Relaxed crystal structures

SmNi4Sn2 (I4/mcm), relaxed in r2SCAN:
{"group": "I4/mcm", "cell": {"a": 7.597, "c": 7.874}, "sites": [["Sm", "4a", 0, 0, 0.25], ["Ni", "16l", 0.1371, 0.6371, 0.1643], ["Sn", "8h", 0.3392, 0.8392, 0]]}

CaNi4Ge2 (I4/mcm), relaxed in r2SCAN:
{"group": "I4/mcm", "cell": {"a": 7.356, "c": 7.293}, "sites": [["Ca", "4a", 0, 0, 0.25], ["Ni", "16l", 0.1429, 0.6429, 0.1632], ["Ge", "8h", 0.3446, 0.8446, 0]]}

Ca2Ni8CSb4 (I-42m), no spin, relaxed in r2SCAN:
{"group": "I-42m", "cell": {"a": 7.955, "c": 7.724}, "sites": [["C", "2a", 0, 0, 0], ["Ca", "4c", 0, 0.5, 0], ["Ni", "8i", 0.1537, 0.1537, 0.9423], ["Ni", "8i", 0.1342, 0.1342, 0.608], ["Sb", "8i", 0.3383, 0.3383, 0.7685]]}

SrNi4Sb2 (I4/mcm), relaxed in r2SCAN:
{"group": "I4/mcm", "cell": {"a": 7.87, "c": 7.603}, "sites": [["Sr", "4a", 0, 0, 0.25], ["Ni", "16l", 0.139, 0.639, 0.1625], ["Sb", "8h", 0.3425, 0.8425, 0]]}

SmNi4Sb2 (I4/mcm), relaxed in r2SCAN:
{"group": "I4/mcm", "cell": {"a": 7.675, "c": 7.682}, "sites": [["Sm", "4a", 0, 0, 0.25], ["Ni", "16l", 0.1413, 0.6413, 0.1633], ["Sb", "8h", 0.3421, 0.8421, 0]]}

MgNi4Sb2 (I4/mcm), relaxed in r2SCAN:
{"group": "I4/mcm", "cell": {"a": 7.391, "c": 7.89}, "sites": [["Mg", "4a", 0, 0, 0.25], ["Ni", "16l", 0.1453, 0.6453, 0.1672], ["Sb", "8h", 0.3452, 0.8452, 0]]}

YNi4Sb2 (I4/mcm), relaxed in r2SCAN:
{"group": "I4/mcm", "cell": {"a": 7.607, "c": 7.717}, "sites": [["Y", "4a", 0, 0, 0.25], ["Ni", "16l", 0.1419, 0.6419, 0.164], ["Sb", "8h", 0.3423, 0.8423, 0]]}
